Relaxed structures: BaLaZn4

The amount of Ca in BaLaZn4 was varied, by putting it in place of one Ba atom in cells of 54 and 24 atoms. In each cell the atoms and the lattice relaxed.

BaLaZn4 (P6/mmm), relaxed in PBEsol:
{"group": "P6/mmm", "cell": {"a": 4.668, "c": 7.7}, "sites": [["Ba", "1a", 0, 0, 0], ["La", "1b", 0, 0, 0.5], ["Zn", "4h", "1/3", "2/3", 0.3038]]}

BaLaZn4 (P6/mmm), relaxed in r2SCAN+SOC:
{"group": "P6/mmm", "cell": {"a": 4.719, "c": 7.907}, "sites": [["Ba", "1a", 0, 0, 0], ["La", "1b", 0, 0, 0.5], ["Zn", "4h", "1/3", "2/3", 0.3064]]}

BaLaZn4 (P6/mmm), relaxed in HSE06:
{"group": "P6/mmm", "cell": {"a": 4.783, "c": 7.965}, "sites": [["Ba", "1a", 0, 0, 0], ["La", "1b", 0, 0, 0.5], ["Zn", "4h", "1/3", "2/3", 0.3066]]}

Ca substituting for Ba in BaLaZn4 (P6/mmm), 11.1% Ca, relaxed in r2SCAN:
{"group": "R-3m", "cell": {"a": 14.103, "c": 23.548}, "sites": [["Ba", "6c", 0, 0, 0.3329], ["Ba", "18f", 0, 0.3326, 0], ["Ca", "3a", 0, 0, 0], ["La", "3b", 0, 0, 0.5], ["La", "6c", 0, 0, 0.1619], ["La", "18g", 0, 0.3346, 0.5], ["Zn", "18h", 0.1098, 0.2196, 0.9032], ["Zn", "18h", 0.1099, 0.2198, 0.0967], ["Zn", "18h", 0.1102, 0.5551, 0.2321], ["Zn", "18h", 0.1104, 0.2207, 0.2313], ["Zn", "18h", 0.1105, 0.221, 0.7681], ["Zn", "18h", 0.1109, 0.5554, 0.1018]]}

Ca substituting for Ba in BaLaZn4 (P6/mmm), 11.1% Ca, relaxed in PBEsol:
{"group": "R-3m", "cell": {"a": 13.958, "c": 22.947}, "sites": [["Ba", "6c", 0, 0, 0.3333], ["Ba", "18f", 0, 0.3327, 0], ["Ca", "3a", 0, 0, 0], ["La", "3b", 0, 0, 0.5], ["La", "6c", 0, 0, 0.1645], ["La", "18g", 0, 0.3343, 0.5], ["Zn", "18h", 0.1095, 0.2191, 0.9032], ["Zn", "18h", 0.1096, 0.2192, 0.0967], ["Zn", "18h", 0.11, 0.555, 0.2327], ["Zn", "18h", 0.1107, 0.2214, 0.2324], ["Zn", "18h", 0.1108, 0.5554, 0.101], ["Zn", "18h", 0.111, 0.222, 0.7673]]}

Ca substituting for Ba in BaLaZn4 (P6/mmm), 11.1% Ca, relaxed in r2SCAN+SOC:
{"group": "R-3m", "cell": {"a": 14.099, "c": 23.544}, "sites": [["Ba", "6c", 0, 0, 0.3328], ["Ba", "18f", 0, 0.3327, 0], ["Ca", "3a", 0, 0, 0], ["La", "3b", 0, 0, 0.5], ["La", "6c", 0, 0, 0.1617], ["La", "18g", 0, 0.3345, 0.5], ["Zn", "18h", 0.1099, 0.2197, 0.9033], ["Zn", "18h", 0.1099, 0.2198, 0.0966], ["Zn", "18h", 0.1103, 0.5551, 0.2322], ["Zn", "18h", 0.1103, 0.2206, 0.2313], ["Zn", "18h", 0.1105, 0.2209, 0.7682], ["Zn", "18h", 0.1109, 0.5554, 0.1018]]}

Ca substituting for Ba in BaLaZn4 (P6/mmm), 11.1% Ca, relaxed in HSE06:
{"group": "R-3m", "cell": {"a": 14.309, "c": 23.651}, "sites": [["Ba", "6c", 0, 0, 0.3324], ["Ba", "18f", 0, 0.3324, 0], ["Ca", "3a", 0, 0, 0], ["La", "3b", 0, 0, 0.5], ["La", "6c", 0, 0, 0.1611], ["La", "18g", 0, 0.3341, 0.5], ["Zn", "18h", 0.11, 0.22, 0.9026], ["Zn", "18h", 0.1101, 0.2201, 0.0969], ["Zn", "18h", 0.1104, 0.2207, 0.2306], ["Zn", "18h", 0.1105, 0.221, 0.769], ["Zn", "18h", 0.1105, 0.5553, 0.2323], ["Zn", "18h", 0.1111, 0.2222, 0.4351]]}

Ca substituting for Ba in BaLaZn4 (P6/mmm), 25% Ca, relaxed in r2SCAN:
{"group": "Fmmm", "cell": {"a": 9.371, "b": 15.554, "c": 16.213}, "sites": [["Ba", "4b", 0, 0, 0.5], ["Ba", "8d", 0.25, 0, 0.25], ["Ca", "4a", 0, 0, 0], ["La", "8f", 0.25, 0.25, 0.25], ["La", "8h", 0, 0.2488, 0], ["Zn", "16m", 0, 0.1468, 0.1644], ["Zn", "16m", 0, 0.1508, 0.3336], ["Zn", "32p", 0.2468, 0.1458, 0.0821]]}

Ca substituting for Ba in BaLaZn4 (P6/mmm), 25% Ca, relaxed in PBEsol:
{"group": "Fmmm", "cell": {"a": 9.283, "b": 15.121, "c": 16.057}, "sites": [["Ba", "4b", 0, 0, 0.5], ["Ba", "8d", 0.25, 0, 0.25], ["Ca", "4a", 0, 0, 0], ["La", "8f", 0.25, 0.25, 0.25], ["La", "8h", 0, 0.2499, 0.5], ["Zn", "16m", 0, 0.1465, 0.1643], ["Zn", "16m", 0, 0.1499, 0.3335], ["Zn", "32p", 0.2465, 0.1452, 0.082]]}

Ca substituting for Ba in BaLaZn4 (P6/mmm), 25% Ca, relaxed in r2SCAN+SOC:
{"group": "Fmmm", "cell": {"a": 9.37, "b": 15.55, "c": 16.208}, "sites": [["Ba", "4b", 0, 0, 0.5], ["Ba", "8d", 0.25, 0, 0.25], ["Ca", "4a", 0, 0, 0], ["La", "8f", 0.25, 0.25, 0.25], ["La", "8h", 0, 0.2488, 0], ["Zn", "16m", 0, 0.1467, 0.1644], ["Zn", "16m", 0, 0.1507, 0.3336], ["Zn", "32p", 0.2467, 0.1457, 0.082]]}

Ca substituting for Ba in BaLaZn4 (P6/mmm), 25% Ca, relaxed in HSE06:
{"group": "Fmmm", "cell": {"a": 9.513, "b": 15.626, "c": 16.458}, "sites": [["Ba", "4b", 0, 0, 0.5], ["Ba", "8d", 0.25, 0, 0.25], ["Ca", "4a", 0, 0, 0], ["La", "8f", 0.25, 0.25, 0.25], ["La", "8h", 0, 0.2485, 0], ["Zn", "16m", 0, 0.1477, 0.1647], ["Zn", "16m", 0, 0.1518, 0.3336], ["Zn", "32p", 0.2473, 0.1472, 0.0823]]}
